Relaxed structures from a DFT study of Cu substituting for Si at the (011) twin boundary in MnP-type NiSi

They can include metastable forms and reference structures, such as a clean host or a free molecule. Learned potentials proposed many of the starting structures, and made any amorphous part.

A periodic cell (CuNi80Si79), relaxed in r2SCAN with the first 24 atoms held:
160
Lattice="5.111 6.4961 0 -5.111 6.4961 0 0 0 28.746" pbc="T T T"
Ni 1.278 2.086 0
Ni -1.278 2.733 0
Ni -1.278 5.334 0
Ni 3.833 5.334 0
Ni -3.833 5.981 0
Ni 1.278 5.981 0
Ni 1.278 8.582 0
Ni -1.278 9.229 0
Si -0.401 0.762 0.951
Si 0.401 4.01 0.951
Si -0.401 7.258 0.951
Si 0.401 10.507 0.951
Si -2.846 5.54 1.96
Si 2.265 5.54 1.96
Si -2.265 8.788 1.96
Si 2.846 8.788 1.96
Si -0.291 2.292 26.787
Si 0.291 5.54 26.787
Si -0.291 8.788 26.787
Si 0.291 12.036 26.787
Si -2.956 4.011 27.796
Si 2.155 4.01 27.796
Si -2.155 7.258 27.796
Si 2.956 7.258 27.796
Ni -1.218 4.213 2.69
Ni -3.894 7.461 2.69
Ni 1.218 7.461 2.69
Ni -1.218 10.71 2.69
Ni 1.315 3.665 3.073
Ni -1.317 6.912 3.073
Ni 3.796 6.912 3.072
Ni 1.316 10.162 3.072
Si -0.348 8.843 3.847
Si -0.347 2.345 3.852
Si 0.346 5.594 3.851
Si 0.346 12.089 3.853
Si -2.189 4 4.797
Si 2.924 4 4.797
Si -2.926 7.245 4.796
Si 2.191 7.248 4.796
Ni 1.242 2.7 5.596
Ni -1.243 5.947 5.597
Ni 3.87 5.946 5.601
Ni 1.239 9.197 5.591
Ni -1.318 2.12 5.939
Ni -3.797 5.363 5.94
Ni 1.32 5.365 5.935
Ni -1.32 8.612 5.931
Si 0.361 0.817 6.711
Si -0.354 4.063 6.714
Si 0.358 7.311 6.701
Si -0.363 10.552 6.723
Si -2.188 5.682 7.685
Si 2.923 5.684 7.687
Si -2.92 8.938 7.683
Si 2.182 8.937 7.679
Ni 1.244 4.388 8.472
Ni -1.239 7.63 8.45
Ni 3.873 7.64 8.453
Ni 1.235 10.885 8.465
Ni -1.31 3.796 8.778
Ni -3.801 7.047 8.786
Ni 1.306 7.043 8.768
Ni -1.324 10.294 8.803
Si 0.376 2.509 9.611
Si -0.358 5.727 9.623
Si 0.369 8.992 9.597
Si -0.38 12.242 9.598
Si -2.889 4.145 10.543
Si -2.203 7.37 10.519
Si 2.888 7.394 10.515
Si 2.152 4.123 10.616
Ni -1.267 2.783 11.241
Ni -3.895 6.052 11.293
Ni 1.27 6.113 11.267
Ni -1.233 9.317 11.296
Ni 1.41 2.173 11.647
Ni 3.765 5.537 11.71
Ni -1.388 5.579 11.671
Ni 1.325 8.783 11.709
Si -0.29 0.986 12.383
Si -0.272 7.415 12.406
Si 0.272 10.692 12.415
Cu 0.303 4.176 12.45
Si 2.086 5.639 13.4
Si -2.944 5.696 13.413
Si -2.17 8.964 13.405
Si 3.003 9.029 13.38
Ni 3.808 6.976 14.319
Ni -3.838 7.633 14.329
Ni 1.296 7.636 14.346
Ni -1.276 6.974 14.356
Ni 1.27 10.228 14.361
Ni -1.272 10.881 14.367
Ni 1.328 3.689 14.502
Ni -1.324 4.392 14.492
Si -0.41 2.439 15.294
Si 0.411 5.696 15.296
Si -0.397 8.944 15.301
Si 0.392 12.219 15.291
Si -2.865 4.191 16.329
Si -2.274 7.44 16.304
Si 2.836 7.428 16.291
Si 2.293 4.2 16.375
Ni 1.218 2.282 17.03
Ni -1.221 5.52 17.037
Ni 1.221 8.762 17.049
Ni 3.908 5.528 17.059
Ni -1.321 2.812 17.425
Ni -3.795 6.069 17.425
Ni 1.322 6.068 17.438
Ni -1.302 9.305 17.441
Si -0.336 0.9 18.2
Si 0.335 4.141 18.205
Si -0.341 7.377 18.203
Si 0.351 10.634 18.208
Si -2.189 5.74 19.144
Si -2.927 8.992 19.142
Si 2.929 5.746 19.158
Si 2.187 8.988 19.152
Ni -1.243 3.794 19.957
Ni -3.867 7.041 19.955
Ni 1.243 7.039 19.959
Ni -1.241 10.29 19.958
Ni 1.315 4.379 20.288
Ni -1.317 7.629 20.279
Ni 3.797 7.632 20.282
Ni 1.318 10.874 20.291
Si 0.366 2.432 21.064
Si -0.366 5.682 21.066
Si 0.364 8.927 21.067
Si -0.362 12.179 21.067
Si -2.193 4.054 22.038
Si 2.919 4.056 22.036
Si -2.915 7.302 22.034
Si 2.197 7.302 22.036
Ni -1.237 2.108 22.812
Ni -3.872 5.356 22.812
Ni 1.239 5.357 22.812
Ni -1.238 8.604 22.81
Ni 1.315 2.693 23.147
Ni -1.314 5.94 23.15
Ni 3.798 5.94 23.151
Ni 1.314 9.188 23.151
Si 0.369 0.745 23.95
Si -0.367 3.992 23.951
Si 0.368 7.24 23.951
Si -0.367 10.487 23.951
Si -2.901 5.592 24.898
Si 2.21 5.592 24.898
Si -2.209 8.84 24.897
Si 2.902 8.84 24.898
Ni 1.24 3.663 25.673
Ni -1.239 6.911 25.674
Ni 3.872 6.912 25.674
Ni 1.24 10.159 25.674
Ni -1.336 4.212 26.056
Ni -3.774 7.46 26.056
Ni 1.337 7.46 26.056
Ni -1.337 10.708 26.056

A periodic cell (CuNi80Si79), relaxed in r2SCAN with the first 24 atoms held:
160
Lattice="5.111 6.4961 0 -5.111 6.4961 0 0 0 28.746" pbc="T T T"
Ni 1.278 2.086 0
Ni -1.278 2.733 0
Ni -1.278 5.334 0
Ni 3.833 5.334 0
Ni -3.833 5.981 0
Ni 1.278 5.981 0
Ni 1.278 8.582 0
Ni -1.278 9.229 0
Si -0.401 0.762 0.951
Si 0.401 4.01 0.951
Si -0.401 7.258 0.951
Si 0.401 10.507 0.951
Si -2.846 5.54 1.96
Si 2.265 5.54 1.96
Si -2.265 8.788 1.96
Si 2.846 8.788 1.96
Si -0.291 2.292 26.787
Si 0.291 5.54 26.787
Si -0.291 8.788 26.787
Si 0.291 12.036 26.787
Si -2.956 4.011 27.796
Si 2.155 4.01 27.796
Si -2.155 7.258 27.796
Si 2.956 7.258 27.796
Ni -1.218 4.213 2.69
Ni -3.894 7.461 2.69
Ni 1.218 7.461 2.692
Ni -1.219 10.709 2.691
Ni 1.315 3.665 3.072
Ni -1.317 6.912 3.072
Ni 3.794 6.912 3.074
Ni 1.314 10.161 3.071
Si 0.345 12.09 3.85
Si -0.348 2.346 3.851
Si 0.346 5.594 3.852
Si -0.351 8.843 3.851
Si -2.19 3.998 4.794
Si 2.919 4.003 4.797
Si -2.925 7.248 4.796
Si 2.188 7.249 4.798
Ni 1.239 2.702 5.597
Ni -1.245 5.945 5.594
Ni 3.867 5.946 5.601
Ni 1.236 9.2 5.589
Ni -1.319 2.119 5.938
Ni -3.797 5.363 5.935
Ni 1.314 5.367 5.942
Ni -1.326 8.618 5.94
Si 0.359 0.817 6.708
Si -0.356 4.061 6.719
Si 0.348 7.316 6.7
Si -0.362 10.556 6.72
Si -2.195 5.687 7.677
Si 2.918 5.685 7.687
Si -2.932 8.947 7.69
Si 2.183 8.932 7.675
Ni 1.236 4.391 8.495
Ni -1.252 7.643 8.468
Ni 3.871 7.64 8.456
Ni 1.242 10.879 8.464
Ni -1.318 3.786 8.788
Ni -3.795 7.052 8.784
Ni 1.304 7.054 8.756
Ni -1.316 10.289 8.799
Si 0.363 2.489 9.625
Si -0.406 5.75 9.561
Si 0.375 8.989 9.604
Si -0.356 12.248 9.562
Si 2.885 7.372 10.545
Si -2.895 4.119 10.555
Si 2.2 4.121 10.585
Si -2.227 7.384 10.559
Ni 1.171 6.065 11.169
Ni -1.233 2.805 11.338
Ni -3.867 6.05 11.308
Ni -1.238 9.291 11.314
Ni 3.795 5.487 11.582
Ni 1.314 2.252 11.749
Ni -1.339 5.502 11.697
Ni 1.338 8.763 11.714
Si -0.328 0.87 12.433
Si 0.347 4.238 12.445
Si -0.248 7.401 12.443
Si 0.233 10.68 12.461
Si -2.942 5.688 13.417
Cu 2.13 5.67 13.379
Si 2.952 8.894 13.45
Si -2.132 8.963 13.447
Ni 1.233 3.608 14.409
Ni -1.269 4.356 14.362
Ni -1.263 6.954 14.386
Ni 3.872 6.975 14.427
Ni -3.81 7.596 14.36
Ni 1.244 7.697 14.43
Ni 1.304 10.236 14.368
Ni -1.243 10.83 14.493
Si 0.482 5.679 15.229
Si -0.422 2.416 15.341
Si -0.389 8.938 15.345
Si 0.43 12.189 15.322
Si -2.822 4.175 16.324
Si 2.276 4.191 16.294
Si -2.273 7.426 16.32
Si 2.803 7.42 16.306
Ni 1.223 2.277 17.036
Ni -1.193 5.518 17.018
Ni 3.899 5.523 17.029
Ni 1.22 8.763 17.077
Ni 1.317 6.043 17.439
Ni -3.78 6.056 17.449
Ni -1.315 9.308 17.446
Ni -1.319 2.801 17.456
Si -0.332 0.879 18.203
Si 0.337 4.13 18.205
Si -0.338 7.374 18.203
Si 0.342 10.634 18.21
Si -2.171 5.734 19.14
Si 2.931 5.737 19.141
Si -2.925 8.987 19.148
Si 2.185 8.988 19.17
Ni -1.238 3.788 19.965
Ni -3.859 7.034 19.96
Ni 1.246 7.035 19.962
Ni -1.241 10.287 19.959
Ni 1.319 4.379 20.283
Ni -1.312 7.624 20.281
Ni 3.801 7.624 20.283
Ni 1.321 10.878 20.289
Si 0.372 2.428 21.064
Si -0.363 5.678 21.068
Si 0.366 8.928 21.068
Si -0.364 12.174 21.065
Si -2.193 4.055 22.041
Si 2.919 4.055 22.036
Si -2.911 7.301 22.037
Si 2.198 7.303 22.037
Ni -1.234 2.108 22.81
Ni -3.871 5.358 22.81
Ni 1.241 5.358 22.811
Ni -1.236 8.604 22.812
Ni 1.317 2.693 23.148
Ni 3.799 5.941 23.149
Ni -1.311 5.94 23.152
Ni 1.316 9.188 23.152
Si 0.37 0.745 23.95
Si -0.364 3.992 23.951
Si 0.37 7.241 23.952
Si -0.366 10.489 23.951
Si -2.901 5.592 24.898
Si 2.211 5.592 24.898
Si -2.208 8.84 24.897
Si 2.903 8.84 24.897
Ni 1.241 3.663 25.674
Ni -1.239 6.911 25.674
Ni 3.872 6.912 25.674
Ni 1.241 10.159 25.675
Ni -1.336 4.212 26.055
Ni -3.774 7.459 26.057
Ni 1.338 7.46 26.057
Ni -1.336 10.708 26.056

A slab (CuNi80Si79), relaxed in r2SCAN with the first 24 atoms held:
160
Lattice="5.111 6.4961 0 -5.111 6.4961 0 0 0 40.47" pbc="T T F"
Si -0.293 2.347 19.711
Si 0.298 5.595 19.711
Si -0.293 8.843 19.711
Si 0.298 12.091 19.711
Si -2.95 4.055 20.719
Si 2.161 4.055 20.719
Si -2.156 7.303 20.719
Si 2.955 7.303 20.719
Ni 1.278 2.13 21.662
Ni -1.276 2.772 21.68
Ni -1.273 5.379 21.662
Ni 3.838 5.378 21.662
Ni -3.829 6.02 21.68
Ni 1.282 6.02 21.68
Ni 1.278 8.627 21.662
Ni -1.276 9.268 21.68
Si -0.399 0.802 22.62
Si 0.404 4.05 22.62
Si -0.399 7.298 22.62
Si 0.404 10.546 22.62
Si -2.842 5.568 23.636
Si 2.269 5.568 23.636
Si -2.263 8.816 23.636
Si 2.848 8.816 23.636
Si -2.956 5.7 6.502
Si 2.155 5.7 6.502
Si -2.15 8.949 6.503
Si 2.961 8.949 6.503
Ni 1.284 3.753 7.286
Ni -1.278 7.001 7.285
Ni 3.833 7.001 7.285
Ni 1.284 10.25 7.286
Ni -1.343 4.39 7.514
Ni -3.763 7.638 7.513
Ni 1.348 7.638 7.513
Ni -1.343 10.886 7.514
Si -0.347 2.453 8.211
Si 0.352 5.701 8.211
Si -0.347 8.949 8.211
Si 0.352 12.197 8.211
Si -2.885 4.216 9.261
Si 2.226 4.216 9.261
Si -2.221 7.464 9.261
Si 2.89 7.464 9.261
Ni 1.233 2.282 10.027
Ni -1.228 5.53 10.027
Ni 3.883 5.53 10.027
Ni 1.233 8.778 10.027
Ni -1.305 2.857 10.344
Ni -3.801 6.105 10.345
Ni 1.31 6.105 10.345
Ni -1.305 9.353 10.344
Si -0.355 0.92 11.129
Si 0.36 4.168 11.129
Si -0.355 7.416 11.129
Si 0.36 10.665 11.129
Si -2.197 5.81 12.093
Si 2.914 5.81 12.093
Si -2.909 9.058 12.093
Si 2.202 9.058 12.093
Ni -1.236 3.866 12.882
Ni -3.87 7.115 12.881
Ni 1.241 7.115 12.881
Ni -1.236 10.363 12.881
Ni 1.319 4.451 13.208
Ni -1.314 7.699 13.209
Ni 3.797 7.699 13.209
Ni 1.319 10.947 13.209
Si 0.365 2.507 13.998
Si -0.36 5.755 13.998
Si 0.365 9.003 13.998
Si -0.36 12.251 13.998
Si -2.194 4.116 14.962
Si 2.917 4.116 14.962
Si -2.912 7.363 14.962
Si 2.199 7.364 14.962
Ni -1.236 2.17 15.737
Ni -3.87 5.418 15.738
Ni 1.241 5.418 15.737
Ni -1.236 8.666 15.738
Ni 1.317 2.751 16.085
Ni -1.312 5.999 16.084
Ni 3.799 5.999 16.084
Ni 1.317 9.247 16.084
Si 0.368 0.804 16.876
Si -0.363 4.051 16.876
Si 0.369 7.3 16.876
Si -0.363 10.548 16.876
Si -2.903 5.648 17.825
Si 2.208 5.648 17.825
Si -2.202 8.896 17.825
Si 2.908 8.896 17.825
Ni 1.243 3.716 18.601
Ni -1.237 6.964 18.6
Ni 3.874 6.964 18.6
Ni 1.243 10.213 18.6
Ni -1.333 4.27 18.977
Ni -3.772 7.518 18.977
Ni 1.339 7.518 18.977
Ni -1.333 10.767 18.977
Ni -1.216 4.24 24.36
Ni -3.891 7.486 24.353
Ni 1.221 7.486 24.359
Ni -1.215 10.736 24.358
Ni 1.319 3.691 24.739
Ni -1.311 6.939 24.744
Ni 3.798 6.939 24.744
Ni 1.319 10.188 24.745
Si -0.342 2.371 25.509
Si 0.348 5.617 25.517
Si -0.34 8.869 25.515
Si 0.345 12.115 25.516
Si -2.183 4.016 26.471
Si 2.923 4.016 26.467
Si -2.92 7.26 26.463
Si 2.191 7.265 26.468
Ni 1.241 2.712 27.251
Ni -1.235 5.959 27.262
Ni 3.868 5.958 27.272
Ni 1.243 9.212 27.269
Ni -1.315 2.13 27.588
Ni -3.794 5.379 27.594
Ni 1.319 5.377 27.603
Ni -1.318 8.629 27.592
Si 0.357 0.83 28.369
Si -0.338 4.065 28.392
Si 0.356 7.324 28.373
Si -0.356 10.565 28.389
Si -2.192 5.668 29.336
Si -2.924 8.941 29.337
Si 2.205 8.928 29.345
Si 2.91 5.673 29.353
Ni -1.253 7.615 30.1
Ni 3.87 7.617 30.121
Ni 1.246 10.859 30.114
Ni 1.255 4.372 30.188
Ni -1.311 3.79 30.445
Ni -3.791 7.033 30.42
Ni 1.325 7.041 30.427
Ni -1.336 10.277 30.447
Si 0.354 2.474 31.218
Si -0.342 5.736 31.198
Si 0.317 8.969 31.21
Si -0.337 12.204 31.191
Si -2.906 3.921 32.242
Si -2.193 7.18 32.236
Si 2.92 7.217 32.244
Si 2.151 3.921 32.395
Ni 1.255 5.936 32.836
Ni -1.206 2.613 32.896
Ni -3.912 5.859 32.911
Ni -1.209 9.116 32.981
Ni 1.329 1.925 33.125
Ni -1.332 5.262 33.114
Ni 3.832 5.258 33.17
Ni 1.269 8.508 33.178
Si -0.372 0.749 33.897
Si -0.347 7.097 33.888
Si 0.398 10.455 33.912
Cu 0.452 3.994 34.057

A slab (CuNi80Si79), relaxed in r2SCAN with the first 24 atoms held:
160
Lattice="5.111 6.4961 0 -5.111 6.4961 0 0 0 40.47" pbc="T T F"
Si -0.293 2.347 19.711
Si 0.298 5.595 19.711
Si -0.293 8.843 19.711
Si 0.298 12.091 19.711
Si -2.95 4.055 20.719
Si 2.161 4.055 20.719
Si -2.156 7.303 20.719
Si 2.955 7.303 20.719
Ni 1.278 2.13 21.662
Ni -1.276 2.772 21.68
Ni -1.273 5.379 21.662
Ni 3.838 5.378 21.662
Ni -3.829 6.02 21.68
Ni 1.282 6.02 21.68
Ni 1.278 8.627 21.662
Ni -1.276 9.268 21.68
Si -0.399 0.802 22.62
Si 0.404 4.05 22.62
Si -0.399 7.298 22.62
Si 0.404 10.546 22.62
Si -2.842 5.568 23.636
Si 2.269 5.568 23.636
Si -2.263 8.816 23.636
Si 2.848 8.816 23.636
Si 2.185 5.625 6.63
Si -2.969 5.663 6.569
Si -2.156 8.911 6.575
Si 2.953 8.938 6.663
Ni 3.922 6.954 7.021
Ni -1.283 6.953 7.306
Ni 1.298 7.585 7.311
Ni 1.261 10.224 7.333
Ni 1.272 3.701 7.382
Ni -3.765 7.603 7.541
Ni -1.322 4.359 7.59
Ni -1.333 10.832 7.589
Si -0.323 8.872 8.228
Si -0.371 2.349 8.258
Si 0.375 5.727 8.282
Si 0.302 12.195 8.252
Cu 2.95 7.395 9.167
Si -2.899 4.187 9.304
Si 2.227 4.228 9.337
Si -2.225 7.434 9.282
Ni 1.23 2.259 10.042
Ni -1.243 5.513 10.043
Ni 1.211 8.778 10.042
Ni 3.955 5.393 10.12
Ni -1.278 2.885 10.36
Ni 1.296 6.049 10.417
Ni -3.81 6.086 10.367
Ni -1.311 9.301 10.359
Si -0.445 0.889 11.064
Si -0.344 7.388 11.136
Si 0.354 4.146 11.16
Si 0.387 10.605 11.159
Si -2.206 5.791 12.103
Si 2.917 5.796 12.098
Si -2.907 9.035 12.097
Si 2.238 9.006 12.061
Ni -1.243 3.845 12.903
Ni -3.888 7.1 12.867
Ni 1.246 7.093 12.896
Ni -1.231 10.343 12.883
Ni 1.319 4.431 13.23
Ni -1.316 7.681 13.215
Ni 3.799 7.673 13.228
Ni 1.327 10.915 13.228
Si 0.363 2.482 13.995
Si -0.365 5.737 14.002
Si 0.369 8.976 13.994
Si -0.351 12.226 13.999
Si -2.917 7.348 14.95
Si -2.19 4.104 14.976
Si 2.923 4.107 14.964
Si 2.2 7.355 14.968
Ni -1.233 2.158 15.748
Ni -3.869 5.405 15.748
Ni 1.242 5.409 15.739
Ni -1.239 8.653 15.739
Ni 1.318 2.741 16.079
Ni -1.314 5.991 16.089
Ni 3.803 5.99 16.085
Ni 1.315 9.239 16.083
Si 0.374 0.795 16.876
Si -0.362 4.043 16.878
Si 0.369 7.291 16.876
Si -0.367 10.536 16.875
Si -2.901 5.647 17.83
Si 2.208 5.647 17.825
Si -2.205 8.894 17.824
Si 2.907 8.896 17.828
Ni 1.243 3.715 18.601
Ni -1.237 6.965 18.601
Ni 3.873 6.964 18.599
Ni 1.242 10.212 18.6
Ni -1.333 4.269 18.98
Ni -3.773 7.518 18.978
Ni 1.338 7.517 18.978
Ni -1.333 10.766 18.976
Ni -1.215 4.238 24.355
Ni -3.89 7.487 24.355
Ni 1.221 7.487 24.355
Ni -1.215 10.734 24.355
Ni 1.318 3.692 24.743
Ni -1.312 6.94 24.743
Ni 3.799 6.94 24.743
Ni 1.318 10.188 24.743
Si -0.34 2.371 25.515
Si 0.345 5.619 25.515
Si -0.34 8.867 25.516
Si 0.346 12.115 25.515
Si -2.186 4.018 26.464
Si 2.925 4.018 26.464
Si -2.919 7.266 26.464
Si 2.192 7.266 26.464
Ni 1.244 2.715 27.267
Ni -1.238 5.963 27.267
Ni 3.873 5.963 27.267
Ni 1.244 9.211 27.267
Ni -1.315 2.133 27.596
Ni -3.79 5.381 27.596
Ni 1.321 5.381 27.596
Ni -1.315 8.629 27.596
Si 0.357 0.827 28.376
Si -0.351 4.075 28.376
Si 0.357 7.323 28.376
Si -0.351 10.571 28.376
Si -2.192 5.676 29.345
Si 2.919 5.676 29.345
Si -2.913 8.924 29.345
Si 2.198 8.924 29.345
Ni 1.252 4.366 30.131
Ni -1.246 7.614 30.131
Ni 3.865 7.614 30.131
Ni 1.252 10.863 30.131
Ni -1.32 3.786 30.438
Ni -3.785 7.034 30.438
Ni 1.326 7.034 30.439
Ni -1.32 10.282 30.438
Si 0.34 2.474 31.21
Si -0.334 5.722 31.21
Si 0.34 8.97 31.21
Si -0.334 12.218 31.21
Si -2.899 3.956 32.261
Si 2.213 3.956 32.261
Si -2.207 7.203 32.261
Si 2.904 7.203 32.261
Ni -1.206 2.643 32.953
Ni -3.9 5.892 32.953
Ni 1.211 5.892 32.953
Ni -1.206 9.139 32.952
Ni 1.279 2.009 33.189
Ni -1.272 5.257 33.189
Ni 3.839 5.257 33.189
Ni 1.279 8.505 33.189
Si -0.4 0.707 33.965
Si 0.406 3.955 33.965
Si -0.4 7.203 33.965
Si 0.406 10.451 33.965

A slab (CuNi80Si79), relaxed in r2SCAN with the first 24 atoms held:
160
Lattice="5.111 6.4961 0 -5.111 6.4961 0 0 0 40.47" pbc="T T F"
Si -0.293 2.347 19.711
Si 0.298 5.595 19.711
Si -0.293 8.843 19.711
Si 0.298 12.091 19.711
Si -2.95 4.055 20.719
Si 2.161 4.055 20.719
Si -2.156 7.303 20.719
Si 2.955 7.303 20.719
Ni 1.278 2.13 21.662
Ni -1.276 2.772 21.68
Ni -1.273 5.379 21.662
Ni 3.838 5.378 21.662
Ni -3.829 6.02 21.68
Ni 1.282 6.02 21.68
Ni 1.278 8.627 21.662
Ni -1.276 9.268 21.68
Si -0.399 0.802 22.62
Si 0.404 4.05 22.62
Si -0.399 7.298 22.62
Si 0.404 10.546 22.62
Si -2.842 5.568 23.636
Si 2.269 5.568 23.636
Si -2.263 8.816 23.636
Si 2.848 8.816 23.636
Cu -0.033 5.522 5.853
Si -2.882 5.687 6.445
Si 2.173 5.697 6.354
Si -2.161 8.963 6.514
Si 2.954 8.963 6.508
Ni 3.807 6.994 7.249
Ni 1.266 3.757 7.303
Ni -1.264 7.031 7.284
Ni 1.291 10.271 7.267
Ni -3.743 7.624 7.506
Ni 1.32 7.652 7.468
Ni -1.36 10.902 7.47
Ni -1.321 4.37 7.598
Si -0.339 2.402 8.199
Si -0.343 8.986 8.212
Si 0.35 12.202 8.172
Si 0.386 5.73 8.287
Si 2.857 7.44 9.228
Si -2.919 4.227 9.267
Si 2.244 4.212 9.256
Si -2.218 7.453 9.264
Ni 1.237 2.279 10.021
Ni -1.23 5.523 10.038
Ni 3.885 5.533 10.025
Ni 1.228 8.772 10.025
Ni -1.311 2.857 10.307
Ni -3.811 6.108 10.337
Ni 1.323 6.093 10.397
Ni -1.303 9.343 10.357
Si -0.365 0.928 11.116
Si 0.356 4.151 11.128
Si -0.353 7.407 11.137
Si 0.354 10.667 11.131
Si -2.206 5.811 12.095
Si 2.934 5.807 12.107
Si -2.91 9.056 12.093
Si 2.205 9.053 12.083
Ni -1.241 3.865 12.875
Ni -3.875 7.117 12.878
Ni 1.247 7.109 12.886
Ni -1.234 10.355 12.89
Ni 1.317 4.451 13.206
Ni -1.315 7.699 13.211
Ni 3.799 7.701 13.208
Ni 1.317 10.943 13.209
Si 0.363 2.509 13.996
Si -0.363 5.754 13.997
Si 0.371 8.996 14
Si -0.359 12.249 14.001
Si -2.195 4.114 14.96
Si 2.917 4.117 14.964
Si -2.914 7.363 14.959
Si 2.203 7.362 14.964
Ni -1.235 2.171 15.738
Ni -3.87 5.418 15.737
Ni 1.24 5.418 15.736
Ni -1.237 8.666 15.734
Ni 1.316 2.751 16.083
Ni -1.313 5.998 16.083
Ni 3.8 5.998 16.088
Ni 1.319 9.245 16.086
Si 0.369 0.804 16.877
Si -0.364 4.052 16.876
Si 0.367 7.3 16.875
Si -0.362 10.546 16.877
Si -2.904 5.647 17.825
Si 2.207 5.648 17.825
Si -2.203 8.896 17.823
Si 2.909 8.896 17.826
Ni 1.243 3.716 18.6
Ni -1.238 6.964 18.6
Ni 3.874 6.964 18.6
Ni 1.243 10.212 18.601
Ni -1.333 4.27 18.978
Ni -3.772 7.518 18.978
Ni 1.338 7.518 18.976
Ni -1.333 10.766 18.976
Ni -1.216 4.241 24.36
Ni -3.891 7.487 24.355
Ni 1.222 7.487 24.359
Ni -1.215 10.737 24.358
Ni 1.319 3.691 24.739
Ni -1.311 6.938 24.743
Ni 3.798 6.94 24.745
Ni 1.319 10.188 24.744
Si -0.34 2.372 25.512
Si 0.351 5.617 25.518
Si -0.341 8.869 25.512
Si 0.347 12.116 25.516
Si -2.187 4.017 26.469
Si 2.921 4.02 26.466
Si -2.923 7.263 26.465
Si 2.191 7.266 26.47
Ni 1.243 2.715 27.259
Ni -1.237 5.96 27.255
Ni 3.871 5.957 27.269
Ni 1.239 9.214 27.269
Ni -1.315 2.13 27.588
Ni -3.797 5.382 27.596
Ni 1.322 5.386 27.605
Ni -1.32 8.631 27.588
Si 0.35 0.83 28.381
Si -0.344 4.071 28.381
Si 0.343 7.326 28.371
Si -0.36 10.567 28.398
Si -2.187 5.675 29.335
Si -2.908 8.937 29.338
Si 2.206 8.929 29.343
Si 2.926 5.686 29.356
Ni 1.259 4.378 30.138
Ni -1.252 7.61 30.133
Ni 3.874 7.629 30.149
Ni 1.252 10.864 30.109
Ni -1.31 3.795 30.44
Ni -3.781 7.034 30.426
Ni 1.317 7.039 30.411
Ni -1.345 10.289 30.466
Si 0.385 2.504 31.192
Si -0.321 5.716 31.195
Si 0.324 8.98 31.202
Si -0.325 12.207 31.192
Si -2.906 3.92 32.242
Si 2.881 7.183 32.234
Si -2.204 7.147 32.264
Si 2.076 3.923 32.438
Ni -1.209 2.566 32.79
Ni 1.225 5.925 32.849
Ni -3.92 5.839 32.928
Ni -1.232 9.108 32.941
Ni 1.316 1.92 33.087
Ni -1.288 5.232 33.096
Ni 3.81 5.227 33.139
Ni 1.269 8.505 33.164
Si -0.391 0.729 33.846
Si -0.358 7.114 33.883
Si 0.37 10.432 33.903
